Relaxed surfaces of Mn3BO5 (Pbam)

Miller indices refer to the conventional cell with roughly a = 9.3 Å, b = 12.4 Å, c = 3.0 Å. A slab's termination, or an adsorbate's site, needn't be the most stable one. Unless it was free, the lattice is the bulk crystal's, which may come from another functional.

A (201) slab with H added as an adsorbate (B16HMn48O80, net moment 5 μB), relaxed in r2SCAN+U with the first 37 atoms held:
145
Lattice="11.2642 0 0 0 12.916 0 0 0 24.4934" pbc="T T F"
O 3.584 4.545 6.388
Mn 2.527 6.196 6.397
O 0.728 5.415 6.608
O 6.46 8.445 6.648
O 9.341 7.132 6.703
O 3.458 10.057 6.688
O 0.74 11.047 6.668
O 3.807 12.438 6.662
O 6.303 1.024 6.823
O 8.971 1.846 6.752
O 9.118 9.555 6.785
B 9.844 8.374 6.938
B 4.256 11.171 6.918
B 4.814 4.59 7.011
Mn 10.011 4.942 6.961
Mn 7.348 6.599 7.022
Mn 4.484 1.404 7.095
Mn 7.348 2.707 7.146
Mn 1.712 3.565 7.126
Mn 1.595 9.522 7.141
Mn 1.687 12.799 7.103
B 10.243 1.795 7.245
Mn 4.545 8.286 7.199
Mn 7.255 9.978 7.238
Mn 10.057 11.467 7.247
O 5.411 3.34 7.287
O 2.648 1.773 7.392
O 8.063 4.459 7.387
O 5.374 5.793 7.372
O 10.864 0.564 7.475
O 10.944 2.968 7.531
O 11.154 8.488 7.468
O 5.503 10.944 7.522
O 2.461 7.748 7.616
O 7.978 11.709 7.924
Mn 0.563 6.532 8.357
Mn 6.455 12.888 8.438
O 1.848 4.584 9.023
O 4.827 0.953 9.08
O 7.424 1.887 9.147
O 10.208 5.417 9.115
O 7.693 6.887 9.168
O 4.577 8.262 9.246
O 1.936 9.98 9.225
O 1.997 12.375 9.212
O 7.519 9.285 9.276
O 10.186 11.128 9.337
Mn 8.365 4.944 9.53
Mn 2.706 1.507 9.583
Mn 5.567 6.447 9.607
B 8.204 8.127 9.567
B 2.547 11.168 9.595
Mn 0.039 3.56 9.669
Mn 11.177 9.408 9.71
Mn 11.176 0.028 9.761
Mn 5.658 2.843 9.808
B 3.016 4.612 9.762
Mn 2.769 7.956 9.753
Mn 5.499 10.002 9.756
Mn 8.385 11.413 9.828
B 8.598 1.887 9.864
O 9.174 3.137 10.141
O 3.622 3.407 10.115
O 3.569 5.815 10.124
O 0.897 7.507 10.147
O 6.516 11.9 10.138
O 9.165 0.719 10.285
O 6.567 4.631 10.255
O 9.391 8.198 10.262
O 3.708 11.123 10.341
O 0.815 1.83 10.386
Mn 10.431 6.447 10.997
Mn 4.698 12.905 11.005
O 3.037 8.287 11.634
O 5.751 1.739 11.718
O 0.173 4.681 11.682
O 5.959 7.17 11.723
O 8.608 5.446 11.848
O 8.55 11.093 11.751
O 2.965 1.043 11.851
O 5.948 9.588 11.865
O 0.232 9.865 11.9
O 0.281 12.268 11.877
B 6.526 8.341 12.138
Mn 9.634 3.546 12.247
Mn 6.742 4.949 12.169
Mn 3.95 6.486 12.223
Mn 9.456 9.305 12.176
B 0.838 11.073 12.249
Mn 1.082 1.469 12.255
Mn 3.968 2.917 12.326
Mn 3.822 10.029 12.337
B 6.928 1.673 12.429
B 1.32 4.719 12.442
Mn 1.146 7.978 12.425
Mn 9.558 12.908 12.393
Mn 6.757 11.405 12.479
O 7.604 2.838 12.722
O 4.934 4.671 12.697
O 7.435 0.437 12.844
O 10.539 1.811 12.764
O 1.94 3.542 12.819
O 7.704 8.34 12.848
O 1.873 5.923 12.851
O 10.3 7.416 12.918
O 4.916 11.887 12.905
O 2.007 11.042 12.986
Mn 8.684 6.434 13.549
Mn 3.277 0.094 13.66
O 7.163 5.262 14.064
O 1.365 1.17 14.326
O 4.081 2.003 14.464
O 9.603 4.534 14.457
O 4.241 7.025 14.509
O 4.177 9.43 14.475
O 1.192 8.267 14.619
O 7.057 10.893 14.61
O 9.748 12.223 14.644
Mn 5.175 5.058 14.745
B 4.871 8.253 14.743
O 9.706 9.775 14.746
Mn 10.609 1.825 14.813
Mn 2.242 3.052 14.847
Mn 7.895 3.524 14.761
Mn 2.15 6.441 14.898
Mn 10.624 7.867 14.92
Mn 7.767 9.15 14.852
Mn 2.154 10.042 14.882
Mn 7.813 0.138 14.992
B 10.307 11.026 15.019
Mn 5.12 11.428 15.043
B 5.345 1.89 15.054
B 10.829 4.72 15.125
O 6.053 3.092 15.239
O 8.811 7.468 15.177
O 6.145 8.276 15.231
O 8.691 1.999 15.347
O 5.849 0.658 15.359
O 0.303 3.61 15.434
O 0.044 5.997 15.357
O 3.133 11.874 15.413
O 0.268 10.978 15.649
Mn 1.32 12.63 15.625
O 3.219 4.75 15.702
H 3.225 4.697 16.661

A (201) slab with H added as an adsorbate (B16HMn48O80, net moment 3 μB), relaxed in r2SCAN+U with the first 37 atoms held:
145
Lattice="11.2642 0 0 0 12.916 0 0 0 24.4934" pbc="T T F"
O 3.584 4.545 6.388
Mn 2.527 6.196 6.397
O 0.728 5.415 6.608
O 6.46 8.445 6.648
O 9.341 7.132 6.703
O 3.458 10.057 6.688
O 0.74 11.047 6.668
O 3.807 12.438 6.662
O 6.303 1.024 6.823
O 8.971 1.846 6.752
O 9.118 9.555 6.785
B 9.844 8.374 6.938
B 4.256 11.171 6.918
B 4.814 4.59 7.011
Mn 10.011 4.942 6.961
Mn 7.348 6.599 7.022
Mn 4.484 1.404 7.095
Mn 7.348 2.707 7.146
Mn 1.712 3.565 7.126
Mn 1.595 9.522 7.141
Mn 1.687 12.799 7.103
B 10.243 1.795 7.245
Mn 4.545 8.286 7.199
Mn 7.255 9.978 7.238
Mn 10.057 11.467 7.247
O 5.411 3.34 7.287
O 2.648 1.773 7.392
O 8.063 4.459 7.387
O 5.374 5.793 7.372
O 10.864 0.564 7.475
O 10.944 2.968 7.531
O 11.154 8.488 7.468
O 5.503 10.944 7.522
O 2.461 7.748 7.616
O 7.978 11.709 7.924
Mn 0.563 6.532 8.357
Mn 6.455 12.888 8.438
O 1.843 4.586 9.015
O 4.828 0.957 9.081
O 7.421 1.885 9.146
O 10.215 5.43 9.104
O 7.705 6.9 9.175
O 4.583 8.263 9.243
O 1.927 9.978 9.228
O 2.003 12.371 9.209
O 7.522 9.296 9.278
O 10.185 11.124 9.338
Mn 8.369 4.952 9.522
Mn 2.709 1.5 9.568
Mn 5.582 6.455 9.604
B 8.209 8.142 9.594
B 2.549 11.161 9.595
Mn 0.031 3.565 9.656
B 3.017 4.611 9.74
Mn 2.767 7.964 9.739
Mn 11.18 0.016 9.751
Mn 5.666 2.857 9.804
Mn 11.158 9.404 9.753
Mn 5.508 9.992 9.782
Mn 8.379 11.387 9.833
B 8.6 1.883 9.853
O 9.173 3.135 10.132
O 3.619 3.406 10.097
O 3.581 5.812 10.088
O 0.891 7.501 10.14
O 6.513 11.898 10.143
O 9.172 0.718 10.268
O 6.576 4.643 10.259
O 9.372 8.219 10.318
O 3.71 11.116 10.339
O 0.812 1.825 10.354
Mn 10.409 6.465 11.012
Mn 4.712 12.908 10.991
O 3.043 8.277 11.615
O 5.739 1.779 11.729
O 0.131 4.658 11.66
O 5.957 7.15 11.743
O 2.969 1.047 11.836
O 8.548 11.096 11.763
O 8.626 5.437 11.876
O 5.963 9.566 11.89
O 0.26 9.846 11.921
O 0.295 12.256 11.879
Mn 1.084 1.477 12.222
Mn 9.625 3.517 12.226
Mn 6.748 4.974 12.181
Mn 3.932 6.458 12.169
B 6.524 8.314 12.188
Mn 3.951 2.95 12.284
B 0.855 11.063 12.256
B 6.923 1.713 12.429
B 1.302 4.693 12.385
Mn 1.159 7.943 12.415
Mn 9.458 9.346 12.357
Mn 3.845 9.996 12.353
Mn 9.543 12.899 12.354
Mn 6.75 11.425 12.502
O 7.596 2.881 12.738
O 4.944 4.682 12.676
O 1.876 5.898 12.742
O 7.444 0.486 12.818
O 10.542 1.791 12.751
O 1.905 3.505 12.762
O 7.671 8.293 12.949
O 4.886 11.898 12.886
O 10.304 7.396 12.964
O 2.023 11.047 12.998
Mn 3.248 0.044 13.603
Mn 8.724 6.406 13.575
O 7.184 5.277 14.097
O 1.453 1.221 14.339
O 3.961 2.119 14.504
O 4.147 9.376 14.452
O 9.662 4.521 14.58
O 4.035 6.943 14.582
O 1.474 8.087 14.615
O 9.756 9.89 14.575
O 7.02 11.145 14.601
Mn 5.049 5.022 14.747
O 9.87 12.345 14.657
Mn 10.542 1.631 14.791
Mn 2.223 3.012 14.821
Mn 7.891 3.533 14.769
Mn 2.177 6.316 14.857
B 4.732 8.176 14.851
Mn 7.567 9.201 14.892
Mn 2.182 10.005 14.883
B 10.365 11.074 14.949
Mn 7.738 0.163 14.97
Mn 10.766 7.968 14.96
B 5.259 1.996 15.067
B 10.968 4.588 15.08
Mn 5.103 11.495 15.057
O 5.993 3.173 15.24
O 5.742 0.762 15.312
O 8.641 1.986 15.349
O 0.374 3.398 15.32
O 2.989 4.645 15.266
O 0.317 5.804 15.251
O 8.812 7.382 15.352
O 5.935 8.113 15.42
O 3.144 11.875 15.403
O 0.319 10.973 15.625
Mn 1.353 12.636 15.64
H 8.411 6.829 16.029

A (201) slab with H added as an adsorbate (B16HMn48O80, net moment 3 μB), relaxed in r2SCAN+U with the first 37 atoms held:
145
Lattice="11.2642 0 0 0 12.916 0 0 0 24.4934" pbc="T T F"
O 3.584 4.545 6.388
Mn 2.527 6.196 6.397
O 0.728 5.415 6.608
O 6.46 8.445 6.648
O 9.341 7.132 6.703
O 3.458 10.057 6.688
O 0.74 11.047 6.668
O 3.807 12.438 6.662
O 6.303 1.024 6.823
O 8.971 1.846 6.752
O 9.118 9.555 6.785
B 9.844 8.374 6.938
B 4.256 11.171 6.918
B 4.814 4.59 7.011
Mn 10.011 4.942 6.961
Mn 7.348 6.599 7.022
Mn 4.484 1.404 7.095
Mn 7.348 2.707 7.146
Mn 1.712 3.565 7.126
Mn 1.595 9.522 7.141
Mn 1.687 12.799 7.103
B 10.243 1.795 7.245
Mn 4.545 8.286 7.199
Mn 7.255 9.978 7.238
Mn 10.057 11.467 7.247
O 5.411 3.34 7.287
O 2.648 1.773 7.392
O 8.063 4.459 7.387
O 5.374 5.793 7.372
O 10.864 0.564 7.475
O 10.944 2.968 7.531
O 11.154 8.488 7.468
O 5.503 10.944 7.522
O 2.461 7.748 7.616
O 7.978 11.709 7.924
Mn 0.563 6.532 8.357
Mn 6.455 12.888 8.438
O 1.846 4.578 9.021
O 4.829 0.954 9.086
O 10.203 5.414 9.113
O 7.427 1.878 9.152
O 7.693 6.89 9.166
O 4.577 8.264 9.241
O 1.935 9.982 9.224
O 1.996 12.377 9.211
O 7.522 9.288 9.272
O 10.189 11.128 9.339
Mn 8.366 4.944 9.543
Mn 2.704 1.512 9.576
Mn 5.563 6.444 9.595
B 8.205 8.128 9.569
B 2.546 11.169 9.591
Mn 0.026 3.564 9.675
Mn 11.179 9.405 9.719
Mn 5.497 10 9.747
Mn 11.177 0.028 9.764
Mn 5.671 2.838 9.833
B 3.017 4.612 9.754
Mn 2.77 7.95 9.752
Mn 8.387 11.406 9.824
B 8.595 1.881 9.879
O 3.626 3.407 10.106
O 3.571 5.815 10.111
O 0.896 7.509 10.139
O 6.518 11.898 10.139
O 9.164 3.129 10.168
O 6.572 4.63 10.247
O 9.163 0.71 10.298
O 9.388 8.2 10.268
O 3.709 11.125 10.334
O 0.81 1.829 10.38
Mn 10.43 6.445 11.007
Mn 4.695 12.908 11.001
O 3.045 8.281 11.627
O 0.155 4.661 11.66
O 5.958 7.187 11.701
O 8.545 11.072 11.747
O 5.759 1.724 11.757
O 8.603 5.446 11.848
O 2.968 1.053 11.854
O 5.959 9.599 11.854
O 0.241 9.876 11.907
O 0.3 12.282 11.892
B 6.53 8.347 12.136
Mn 6.72 5.024 12.164
Mn 3.941 6.478 12.239
Mn 9.468 9.292 12.197
Mn 1.094 1.495 12.254
Mn 3.951 2.946 12.302
Mn 9.613 3.562 12.288
Mn 3.82 10.019 12.326
B 0.851 11.08 12.255
B 1.312 4.703 12.411
Mn 1.155 7.962 12.437
Mn 6.757 11.387 12.445
Mn 9.569 12.892 12.392
B 6.924 1.632 12.483
O 4.929 4.673 12.668
O 10.537 1.805 12.787
O 7.623 2.757 12.839
O 1.918 3.515 12.787
O 1.863 5.91 12.795
O 7.431 0.375 12.862
O 10.303 7.416 12.923
O 7.696 8.349 12.862
O 4.932 11.861 12.879
O 2.02 11.05 12.992
Mn 8.673 6.43 13.562
Mn 3.331 0.081 13.656
O 7.092 5.41 14.015
O 1.4 1.293 14.401
O 9.716 4.49 14.441
O 3.953 1.999 14.531
O 4.269 7.021 14.531
O 4.186 9.417 14.459
O 1.218 8.241 14.614
O 7.057 10.886 14.635
O 9.731 12.204 14.587
O 9.717 9.766 14.726
Mn 10.666 1.882 14.802
Mn 7.801 3.541 14.799
Mn 5.083 5.02 14.772
B 4.888 8.248 14.768
Mn 2.286 3.072 14.877
Mn 2.19 6.35 14.904
Mn 10.648 7.855 14.921
Mn 7.781 9.13 14.877
Mn 2.152 10.016 14.878
B 10.308 11.021 14.977
Mn 5.101 11.356 15.039
Mn 7.744 12.905 14.971
B 5.248 1.94 15.124
B 10.916 4.745 15.083
O 8.827 7.468 15.201
O 5.81 0.702 15.303
O 3.139 4.599 15.332
O 6.145 8.309 15.296
O 5.877 3.134 15.391
O 0.451 3.631 15.371
O 0.088 6.01 15.382
O 3.137 11.848 15.416
O 0.269 11.001 15.608
Mn 1.343 12.637 15.582
O 8.794 1.806 15.705
H 8.768 1.881 16.664

A (201) slab with H added as an adsorbate (B16HMn48O80, net moment 3 μB), relaxed in r2SCAN+U with the first 37 atoms held:
145
Lattice="11.2642 0 0 0 12.916 0 0 0 24.4934" pbc="T T F"
O 3.584 4.545 6.388
Mn 2.527 6.196 6.397
O 0.728 5.415 6.608
O 6.46 8.445 6.648
O 9.341 7.132 6.703
O 3.458 10.057 6.688
O 0.74 11.047 6.668
O 3.807 12.438 6.662
O 6.303 1.024 6.823
O 8.971 1.846 6.752
O 9.118 9.555 6.785
B 9.844 8.374 6.938
B 4.256 11.171 6.918
B 4.814 4.59 7.011
Mn 10.011 4.942 6.961
Mn 7.348 6.599 7.022
Mn 4.484 1.404 7.095
Mn 7.348 2.707 7.146
Mn 1.712 3.565 7.126
Mn 1.595 9.522 7.141
Mn 1.687 12.799 7.103
B 10.243 1.795 7.245
Mn 4.545 8.286 7.199
Mn 7.255 9.978 7.238
Mn 10.057 11.467 7.247
O 5.411 3.34 7.287
O 2.648 1.773 7.392
O 8.063 4.459 7.387
O 5.374 5.793 7.372
O 10.864 0.564 7.475
O 10.944 2.968 7.531
O 11.154 8.488 7.468
O 5.503 10.944 7.522
O 2.461 7.748 7.616
O 7.978 11.709 7.924
Mn 0.563 6.532 8.357
Mn 6.455 12.888 8.438
O 1.841 4.61 9.016
O 4.824 0.956 9.078
O 7.415 1.875 9.143
O 10.193 5.418 9.111
O 7.692 6.905 9.167
O 1.937 9.967 9.231
O 2.005 12.363 9.21
O 4.567 8.268 9.26
O 7.519 9.3 9.275
O 10.19 11.124 9.334
Mn 8.366 4.958 9.545
Mn 2.708 1.508 9.566
Mn 5.572 6.456 9.604
B 8.202 8.142 9.583
B 2.553 11.155 9.596
Mn 0.029 3.568 9.657
B 3.014 4.636 9.745
Mn 11.166 9.404 9.73
Mn 11.183 0.02 9.754
B 8.596 1.875 9.848
Mn 5.66 2.857 9.791
Mn 2.757 7.952 9.762
Mn 5.51 9.995 9.77
Mn 8.388 11.403 9.828
O 9.174 3.119 10.121
O 3.622 3.427 10.084
O 3.571 5.837 10.109
O 6.517 11.9 10.144
O 6.579 4.639 10.229
O 0.891 7.511 10.167
O 9.164 0.704 10.262
O 9.372 8.215 10.301
O 3.715 11.111 10.34
O 0.814 1.828 10.351
Mn 10.412 6.449 11.007
Mn 4.7 12.912 10.989
O 5.736 1.765 11.715
O 0.156 4.662 11.656
O 5.991 7.171 11.728
O 2.988 8.275 11.679
O 2.967 1.055 11.821
O 8.627 5.419 11.778
O 8.561 11.098 11.751
O 5.984 9.58 11.888
O 0.281 9.863 11.902
O 0.289 12.27 11.881
Mn 1.088 1.501 12.221
Mn 9.626 3.543 12.222
Mn 6.761 4.971 12.165
Mn 3.969 6.498 12.243
B 6.555 8.331 12.177
B 0.867 11.081 12.243
Mn 3.954 2.959 12.271
Mn 9.485 9.336 12.27
Mn 3.846 10.013 12.344
Mn 9.546 0.005 12.352
B 6.917 1.699 12.417
B 1.323 4.704 12.388
Mn 1.142 7.947 12.435
Mn 6.754 11.431 12.461
O 4.95 4.683 12.646
O 10.544 1.809 12.734
O 7.6 2.858 12.717
O 7.428 0.465 12.826
O 1.932 3.515 12.757
O 1.886 5.909 12.758
O 10.434 7.457 12.92
O 7.709 8.317 12.939
O 4.898 11.909 12.885
O 2.038 11.077 12.977
Mn 3.248 0.061 13.602
Mn 8.738 6.443 13.569
O 7.141 5.251 14.097
O 1.431 1.24 14.317
O 4.248 9.442 14.447
O 3.978 2.016 14.489
O 9.628 4.515 14.511
O 4.368 7.025 14.542
O 1.454 8.218 14.516
O 9.589 9.911 14.595
O 7.028 11.021 14.613
O 9.785 12.356 14.638
Mn 5.086 4.994 14.735
Mn 10.561 1.754 14.776
Mn 2.274 3.025 14.831
Mn 7.873 3.534 14.753
B 4.929 8.277 14.8
Mn 2.22 6.306 14.879
Mn 7.718 9.299 14.883
Mn 2.213 10.011 14.863
B 10.256 11.091 14.942
Mn 7.761 0.188 14.971
Mn 10.811 7.889 14.994
Mn 5.083 11.48 15.046
B 5.27 1.92 15.055
B 10.912 4.654 15.095
O 5.996 3.1 15.207
O 5.767 0.685 15.331
O 0.394 3.494 15.287
O 3.154 4.55 15.302
O 8.659 2.008 15.356
O 0.145 5.881 15.371
O 8.755 7.616 15.407
O 6.159 8.39 15.4
O 3.092 11.868 15.392
Mn 1.261 12.597 15.528
O 0.213 10.945 15.57
H 8.271 7.078 16.043

A (201) slab with H added as an adsorbate (B16HMn48O80, net moment 3 μB), relaxed in r2SCAN+U with the first 37 atoms held:
145
Lattice="11.2642 0 0 0 12.916 0 0 0 24.4934" pbc="T T F"
O 3.584 4.545 6.388
Mn 2.527 6.196 6.397
O 0.728 5.415 6.608
O 6.46 8.445 6.648
O 9.341 7.132 6.703
O 3.458 10.057 6.688
O 0.74 11.047 6.668
O 3.807 12.438 6.662
O 6.303 1.024 6.823
O 8.971 1.846 6.752
O 9.118 9.555 6.785
B 9.844 8.374 6.938
B 4.256 11.171 6.918
B 4.814 4.59 7.011
Mn 10.011 4.942 6.961
Mn 7.348 6.599 7.022
Mn 4.484 1.404 7.095
Mn 7.348 2.707 7.146
Mn 1.712 3.565 7.126
Mn 1.595 9.522 7.141
Mn 1.687 12.799 7.103
B 10.243 1.795 7.245
Mn 4.545 8.286 7.199
Mn 7.255 9.978 7.238
Mn 10.057 11.467 7.247
O 5.411 3.34 7.287
O 2.648 1.773 7.392
O 8.063 4.459 7.387
O 5.374 5.793 7.372
O 10.864 0.564 7.475
O 10.944 2.968 7.531
O 11.154 8.488 7.468
O 5.503 10.944 7.522
O 2.461 7.748 7.616
O 7.978 11.709 7.924
Mn 0.563 6.532 8.357
Mn 6.455 12.888 8.438
O 1.845 4.593 9.018
O 4.826 0.956 9.078
O 7.419 1.884 9.145
O 10.204 5.423 9.112
O 7.701 6.894 9.171
O 4.575 8.264 9.248
O 1.932 9.977 9.229
O 2 12.371 9.21
O 7.522 9.29 9.277
O 10.188 11.121 9.337
Mn 8.372 4.955 9.538
Mn 2.704 1.507 9.567
Mn 5.571 6.453 9.608
B 8.206 8.134 9.588
B 2.548 11.162 9.594
Mn 0.031 3.569 9.661
B 3.017 4.622 9.749
Mn 11.171 9.402 9.745
Mn 11.178 0.018 9.755
Mn 5.662 2.858 9.796
Mn 2.764 7.952 9.757
Mn 5.503 9.994 9.761
Mn 8.386 11.392 9.827
B 8.596 1.886 9.856
O 9.169 3.135 10.136
O 3.621 3.411 10.095
O 3.577 5.819 10.11
O 0.889 7.507 10.149
O 6.517 11.898 10.142
O 6.577 4.639 10.249
O 9.166 0.717 10.271
O 9.371 8.208 10.312
O 3.713 11.118 10.335
O 0.81 1.825 10.354
Mn 10.439 6.459 11.019
Mn 4.697 12.911 10.988
O 3.034 8.281 11.636
O 5.734 1.764 11.718
O 0.149 4.661 11.672
O 5.984 7.168 11.728
O 2.964 1.046 11.829
O 8.619 5.435 11.841
O 8.557 11.088 11.752
O 5.963 9.583 11.873
O 0.248 9.852 11.929
O 0.28 12.26 11.885
Mn 1.081 1.492 12.226
Mn 9.632 3.539 12.247
Mn 6.746 4.967 12.17
Mn 3.956 6.493 12.236
B 6.53 8.337 12.174
Mn 3.947 2.952 12.275
Mn 9.464 9.313 12.275
Mn 3.839 10.008 12.336
B 0.847 11.069 12.256
B 6.914 1.699 12.42
B 1.319 4.701 12.404
Mn 9.54 12.911 12.352
Mn 1.16 7.957 12.476
Mn 6.746 11.428 12.454
O 10.535 1.798 12.746
O 7.595 2.86 12.721
O 4.948 4.675 12.66
O 7.425 0.465 12.828
O 1.925 3.51 12.77
O 1.883 5.903 12.777
O 7.674 8.335 12.949
O 4.887 11.907 12.888
O 10.299 7.41 12.969
O 2.028 11.057 12.975
Mn 3.229 0.045 13.598
Mn 8.699 6.424 13.555
O 7.164 5.277 14.096
O 1.428 1.224 14.322
O 4.229 9.431 14.439
O 3.971 2.014 14.492
O 9.626 4.472 14.514
O 4.36 7.015 14.555
O 1.423 8.207 14.586
O 7.017 11.013 14.626
O 9.744 12.344 14.636
Mn 5.069 4.992 14.741
O 9.581 9.893 14.685
Mn 10.551 1.719 14.785
Mn 2.266 3.01 14.837
Mn 7.875 3.522 14.761
B 4.913 8.273 14.808
Mn 2.206 6.297 14.902
Mn 7.703 9.289 14.889
Mn 2.192 10.008 14.872
Mn 7.745 0.175 14.973
Mn 10.78 7.848 15.009
B 10.245 11.095 14.966
Mn 5.078 11.472 15.038
B 5.264 1.922 15.054
B 10.905 4.617 15.109
O 5.993 3.106 15.2
O 5.764 0.689 15.333
O 0.388 3.459 15.309
O 3.139 4.534 15.319
O 8.696 7.531 15.344
O 8.645 1.992 15.361
O 0.129 5.846 15.386
O 6.134 8.399 15.422
O 3.107 11.864 15.392
O 0.218 10.993 15.565
Mn 1.3 12.62 15.591
H 8.183 7.008 15.971

A (201) slab with H added as an adsorbate (B16HMn48O80, net moment 3 μB), relaxed in r2SCAN+U with the first 37 atoms held:
145
Lattice="11.2642 0 0 0 12.916 0 0 0 24.4934" pbc="T T F"
O 3.584 4.545 6.388
Mn 2.527 6.196 6.397
O 0.728 5.415 6.608
O 6.46 8.445 6.648
O 9.341 7.132 6.703
O 3.458 10.057 6.688
O 0.74 11.047 6.668
O 3.807 12.438 6.662
O 6.303 1.024 6.823
O 8.971 1.846 6.752
O 9.118 9.555 6.785
B 9.844 8.374 6.938
B 4.256 11.171 6.918
B 4.814 4.59 7.011
Mn 10.011 4.942 6.961
Mn 7.348 6.599 7.022
Mn 4.484 1.404 7.095
Mn 7.348 2.707 7.146
Mn 1.712 3.565 7.126
Mn 1.595 9.522 7.141
Mn 1.687 12.799 7.103
B 10.243 1.795 7.245
Mn 4.545 8.286 7.199
Mn 7.255 9.978 7.238
Mn 10.057 11.467 7.247
O 5.411 3.34 7.287
O 2.648 1.773 7.392
O 8.063 4.459 7.387
O 5.374 5.793 7.372
O 10.864 0.564 7.475
O 10.944 2.968 7.531
O 11.154 8.488 7.468
O 5.503 10.944 7.522
O 2.461 7.748 7.616
O 7.978 11.709 7.924
Mn 0.563 6.532 8.357
Mn 6.455 12.888 8.438
O 1.837 4.58 9.019
O 4.824 0.958 9.085
O 7.42 1.887 9.147
O 10.2 5.422 9.115
O 7.699 6.892 9.173
O 4.577 8.264 9.247
O 1.942 9.98 9.223
O 2.003 12.375 9.208
O 7.517 9.288 9.282
O 10.19 11.129 9.33
Mn 8.364 4.956 9.537
Mn 2.713 1.496 9.561
Mn 5.571 6.45 9.604
B 8.206 8.134 9.584
B 2.552 11.167 9.595
Mn 0.024 3.562 9.663
B 3.01 4.608 9.745
Mn 11.171 9.406 9.724
Mn 11.176 0.023 9.753
Mn 5.669 2.861 9.809
Mn 2.767 7.962 9.751
Mn 5.505 9.996 9.776
Mn 8.388 11.4 9.835
B 8.596 1.892 9.86
O 9.161 3.146 10.146
O 3.615 3.401 10.097
O 3.571 5.809 10.096
O 0.898 7.507 10.141
O 6.515 11.902 10.14
O 9.175 0.728 10.27
O 6.58 4.647 10.258
O 9.38 8.209 10.294
O 3.708 11.127 10.348
O 0.824 1.827 10.359
Mn 10.423 6.452 11.008
Mn 4.735 12.908 10.999
O 3.04 8.286 11.636
O 5.74 1.775 11.733
O 0.14 4.651 11.665
O 5.953 7.153 11.733
O 8.584 11.101 11.743
O 2.959 1.026 11.869
O 8.603 5.467 11.889
O 5.901 9.57 11.884
O 0.256 9.866 11.877
O 0.301 12.277 11.877
Mn 1.074 1.49 12.23
Mn 6.737 4.997 12.193
Mn 3.923 6.465 12.191
B 6.493 8.335 12.166
Mn 9.465 9.321 12.249
B 0.843 11.072 12.243
Mn 3.945 2.936 12.269
Mn 9.61 3.549 12.258
Mn 3.815 10.029 12.339
B 6.924 1.73 12.442
B 1.305 4.693 12.4
Mn 1.154 7.969 12.437
Mn 9.545 12.898 12.372
Mn 6.751 11.42 12.523
O 4.928 4.663 12.648
O 10.539 1.802 12.749
O 7.577 2.91 12.74
O 7.455 0.513 12.845
O 1.92 3.506 12.77
O 1.861 5.898 12.778
O 10.316 7.415 12.923
O 7.65 8.344 12.913
O 4.827 11.928 12.925
O 1.999 11.043 13.008
Mn 3.215 0.047 13.605
Mn 8.705 6.449 13.596
O 7.124 5.312 14.136
O 1.438 1.242 14.349
O 3.968 2.042 14.529
O 9.607 4.488 14.478
O 4.211 6.959 14.506
O 1.271 8.22 14.624
O 4.195 9.39 14.561
O 9.957 9.832 14.643
O 7.059 11.122 14.624
Mn 4.998 4.901 14.715
O 9.898 12.288 14.663
Mn 10.567 1.733 14.788
Mn 2.247 3.03 14.846
Mn 7.865 3.55 14.78
B 4.743 8.176 14.822
Mn 7.842 9.285 14.838
Mn 2.135 6.29 14.889
Mn 10.694 7.862 14.924
Mn 2.14 10.042 14.906
Mn 7.792 0.167 14.978
B 10.471 11.077 15.017
B 5.267 1.936 15.089
B 10.861 4.677 15.072
Mn 5.138 11.552 15.067
O 5.999 3.116 15.236
O 8.891 7.471 15.201
O 8.662 2.008 15.349
O 0.376 3.541 15.286
O 0.067 5.938 15.328
O 5.775 0.716 15.367
O 3.073 4.55 15.366
O 3.15 11.921 15.362
H 6.383 7.29 15.538
O 6.01 8.181 15.481
Mn 1.385 12.722 15.719
O 0.382 11.058 15.755
